Relaxed crystal structures

Cu2GeTe3 (Imm2), relaxed in r2SCAN+D4:
{"group": "Imm2", "cell": {"a": 12.598, "b": 4.271, "c": 5.9}, "sites": [["Ge", "2a", 0, 0, 0], ["Cu", "4c", 0.3325, 0, 0.0247], ["Te", "2b", 0, 0.5, 0.281], ["Te", "4c", 0.1728, 0, 0.7578]]}

ZnZrTe (P4/nmm), relaxed in r2SCAN+D4:
{"group": "P4/nmm", "origin": 2, "cell": {"a": 3.9, "c": 8.582}, "sites": [["Zn", "2a", 0.75, 0.25, 0], ["Zr", "2c", 0.25, 0.25, 0.2583], ["Te", "2c", 0.25, 0.25, 0.6316]]}

AuSbTe (P3m1), relaxed in r2SCAN+D4:
{"group": "P3m1", "cell": {"a": 4.132, "c": 5.134}, "sites": [["Au", "1a", 0, 0, 0], ["Te", "1b", "1/3", "2/3", 0.3085], ["Sb", "1c", "2/3", "1/3", 0.7182]]}

AuIrTe4 (P-3m1), relaxed in r2SCAN+D4:
{"group": "P-3m1", "cell": {"a": 4.055, "c": 10.524}, "sites": [["Ir", "1a", 0, 0, 0], ["Au", "1b", 0, 0, 0.5], ["Te", "2d", "1/3", "2/3", 0.124], ["Te", "2d", "1/3", "2/3", 0.6426]]}

AuIrTe4 (P2/m), relaxed in r2SCAN+D4:
{"group": "P2/m", "cell": {"a": 7.49, "b": 4.032, "c": 5.314, "beta": 91.01}, "sites": [["Ir", "1a", 0, 0, 0], ["Au", "1e", 0.5, 0.5, 0], ["Te", "2m", 0.3207, 0, 0.2222], ["Te", "2n", 0.883, 0.5, 0.2833]]}

PtTeSe (P-3m1), relaxed in r2SCAN+D4:
{"group": "P-3m1", "cell": {"a": 3.894, "c": 10.675}, "sites": [["Pt", "2c", 0, 0, 0.2298], ["Te", "2d", "1/3", "2/3", 0.3595], ["Se", "2d", "1/3", "2/3", 0.8893]]}

PtAuSbTe3 (P3m1), relaxed in r2SCAN+D4:
{"group": "P3m1", "cell": {"a": 4.091, "c": 10.361}, "sites": [["Pt", "1a", 0, 0, 0], ["Te", "1b", "1/3", "2/3", 0.1332], ["Sb", "1c", "2/3", "1/3", 0.3557], ["Au", "1a", 0, 0, 0.4934], ["Te", "1b", "1/3", "2/3", 0.636], ["Te", "1c", "2/3", "1/3", 0.8704]]}
